Relaxed structures: Fm-3m LiF(100) on Fd-3m Ge(111)

5 cells of LiF(100) on 3 of Ge(111), with [001] along [10-1]; the film is strained by +4.8% and +0.9% in the plane and −1.5% along its normal. The learned potential PET-MAD placed the film on the substrate, for up to three pairs of terminations. DFT then relaxed up to 6 Å on each side of the interface, with the rest of the substrate held and the rest of the film rigid, and the same atoms of each slab alone.

The interface (45 F, 42 Ge, 3 H and 45 Li atoms), relaxed in r2SCAN+rVV10:
135
Lattice="4.0008 0 0 -2.0004 10.3944 0 0 0 53.76" pbc="T T F"
H 2.011 1.156 6.642
H 0.01 4.621 6.642
H 2.011 8.085 6.642
Ge 2.009 1.157 8.184
Ge 0.009 4.622 8.184
Ge 2.009 8.086 8.184
Ge 0.008 2.312 8.963
Ge 2.008 5.776 8.963
Ge 0.008 9.241 8.963
Ge 0.007 2.311 11.408
Ge 2.008 5.775 11.408
Ge 0.007 9.24 11.408
Ge 0.007 0 12.23
Ge 2.007 3.465 12.23
Ge 0.007 6.93 12.23
Ge 0 0 14.679
Ge 2 3.465 14.679
Ge 0 6.93 14.679
Ge 2 1.155 15.496
Ge 0 4.62 15.496
Ge 2 8.085 15.496
Ge 2 1.155 17.945
Ge 0 4.62 17.945
Ge 2 8.085 17.945
Ge 0 2.31 18.762
Ge 2 5.775 18.762
Ge 0 9.239 18.762
Ge 0 2.31 21.212
Ge 2 5.775 21.212
Ge 0 9.239 21.212
Ge 0 0 22.029
Ge 2 3.465 22.029
Ge 0 6.93 22.029
Ge 0.002 0.017 24.494
Ge 2.002 3.486 24.47
Ge 0.003 6.913 24.499
Ge 2 1.192 25.305
Ge 0.001 4.601 25.316
Ge 2.002 8.101 25.27
Ge 2.016 7.993 27.741
Ge 2.006 1.041 27.795
Ge 0.003 4.762 27.768
Ge 0.004 2.367 28.376
Ge 0.013 9.116 28.543
Ge 2.002 5.779 28.764
F 0 2.295 30.439
Li 2.002 2.332 31.231
Li 0 0.114 31.299
Li -0.001 4.62 31.309
F 2.001 0.371 31.378
F 2 4.25 31.423
Li 2 6.604 31.355
Li 0 8.539 31.35
F 2.002 8.596 31.44
F 0 6.539 31.464
Li 2 0.297 33.281
F 0 0.369 33.29
F 2 2.337 33.272
F 0 4.35 33.301
Li 2 4.406 33.287
Li -0.001 6.536 33.339
Li 2.001 8.574 33.333
Li 0 2.356 33.437
F 2.001 6.496 33.356
F 0 8.62 33.355
Li -0.001 0.27 35.28
F 2 0.3 35.281
F 0 2.361 35.306
Li 2 2.359 35.3
Li -0.001 4.449 35.282
F 2 4.417 35.283
F 0 6.503 35.294
Li 2 6.502 35.284
Li -0.001 8.611 35.284
F 2 8.614 35.29
F 0 0.284 37.244
Li 2 0.284 37.244
Li 0 2.363 37.244
F 2 2.363 37.244
F 0 4.442 37.244
Li 2 4.442 37.244
Li 0 6.521 37.244
F 2 6.521 37.244
F 0 8.6 37.244
Li 2 8.6 37.244
Li 0 0.284 39.197
F 2 0.284 39.197
F 0 2.363 39.197
Li 2 2.363 39.197
Li 0 4.442 39.197
F 2 4.442 39.197
F 0 6.521 39.197
Li 2 6.521 39.197
Li 0 8.6 39.197
F 2 8.6 39.197
F 0 0.284 41.151
Li 2 0.284 41.151
Li 0 2.363 41.151
F 2 2.363 41.151
F 0 4.442 41.151
Li 2 4.442 41.151
Li 0 6.521 41.151
F 2 6.521 41.151
F 0 8.6 41.151
Li 2 8.6 41.151
Li 0 0.284 43.104
F 2 0.284 43.104
F 0 2.363 43.104
Li 2 2.363 43.104
Li 0 4.442 43.104
F 2 4.442 43.104
F 0 6.521 43.104
Li 2 6.521 43.104
Li 0 8.6 43.104
F 2 8.6 43.104
F 0.001 0.283 45.061
Li 2.005 0.288 45.073
Li 0.005 2.367 45.073
F 2.001 2.362 45.061
F 0.001 4.441 45.061
Li 2.005 4.446 45.073
Li 0.005 6.525 45.073
F 2.001 6.519 45.061
F 0.001 8.598 45.061
Li 2.005 8.604 45.073
Li 0.002 0.283 46.979
Li 2.002 2.362 46.979
Li 0.002 4.441 46.979
Li 2.002 6.52 46.979
Li 0.002 8.599 46.979
F 2.003 0.284 47.057
F 0.003 2.363 47.057
F 2.003 4.442 47.057
F 0.003 6.521 47.057
F 2.003 8.6 47.057

The strained slab of Fm-3m LiF(100) alone (45 F and 45 Li atoms), relaxed in r2SCAN+rVV10:
90
Lattice="4.0008 0 0 -2.0004 10.3944 0 0 0 28.8" pbc="T T F"
Li -0.002 0.301 6.614
F 1.998 0.307 6.554
F -0.002 2.388 6.554
Li 1.998 2.386 6.611
Li -0.002 4.471 6.614
F 1.999 4.469 6.554
F -0.002 6.546 6.554
Li 1.999 6.546 6.615
Li -0.002 8.621 6.615
F 1.999 8.623 6.554
F -0.002 0.31 8.536
Li 1.998 0.31 8.523
Li -0.003 2.385 8.52
F 1.998 2.389 8.535
F -0.002 4.468 8.536
Li 1.998 4.46 8.522
Li -0.003 6.543 8.526
F 1.998 6.548 8.537
F -0.002 8.624 8.537
Li 1.997 8.62 8.527
Li -0.004 0.307 10.491
F 1.998 0.31 10.49
F -0.003 2.389 10.49
Li 1.997 2.387 10.492
Li -0.004 4.466 10.491
F 1.998 4.468 10.491
F -0.003 6.546 10.491
Li 1.997 6.541 10.492
Li -0.004 8.625 10.492
F 1.998 8.627 10.491
F -0.003 0.31 12.45
Li 1.997 0.31 12.45
Li -0.003 2.389 12.45
F 1.997 2.389 12.45
F -0.003 4.468 12.45
Li 1.997 4.468 12.45
Li -0.003 6.547 12.45
F 1.997 6.547 12.45
F -0.003 8.626 12.45
Li 1.997 8.626 12.45
Li -0.003 0.31 14.403
F 1.997 0.31 14.403
F -0.003 2.389 14.403
Li 1.997 2.389 14.403
Li -0.003 4.468 14.403
F 1.997 4.468 14.403
F -0.003 6.547 14.403
Li 1.997 6.547 14.403
Li -0.003 8.626 14.403
F 1.997 8.626 14.403
F -0.003 0.31 16.356
Li 1.997 0.31 16.356
Li -0.003 2.389 16.356
F 1.997 2.389 16.356
F -0.003 4.468 16.356
Li 1.997 4.468 16.356
Li -0.003 6.547 16.356
F 1.997 6.547 16.356
F -0.003 8.626 16.356
Li 1.997 8.626 16.356
Li -0.003 0.31 18.31
F 1.997 0.31 18.31
F -0.003 2.389 18.31
Li 1.997 2.389 18.31
Li -0.003 4.468 18.31
F 1.997 4.468 18.31
F -0.003 6.547 18.31
Li 1.997 6.547 18.31
Li -0.003 8.626 18.31
F 1.997 8.626 18.31
F -0.002 0.309 20.267
Li 2.002 0.314 20.279
Li 0.002 2.393 20.279
F 1.998 2.388 20.267
F -0.002 4.467 20.267
Li 2.002 4.472 20.279
F 1.998 6.545 20.267
Li 0.002 6.551 20.279
F -0.002 8.624 20.267
Li 2.002 8.63 20.279
Li -0.001 0.309 22.185
Li 1.999 2.388 22.185
Li -0.001 4.467 22.185
Li 1.999 6.546 22.185
Li -0.001 8.625 22.185
F 2 0.31 22.263
F -0.001 2.389 22.263
F 2 4.468 22.263
F -0.001 6.547 22.263
F 2 8.626 22.263
